Relaxed crystal structures

Ni3CrTe4 (P-43m), relaxed in r2SCAN:
{"group": "P-43m", "cell": {"a": 5.666}, "sites": [["Ni", "3c", 0, 0.5, 0.5], ["Cr", "1b", 0.5, 0.5, 0.5], ["Te", "4e", 0.2369, 0.2369, 0.2369]]}
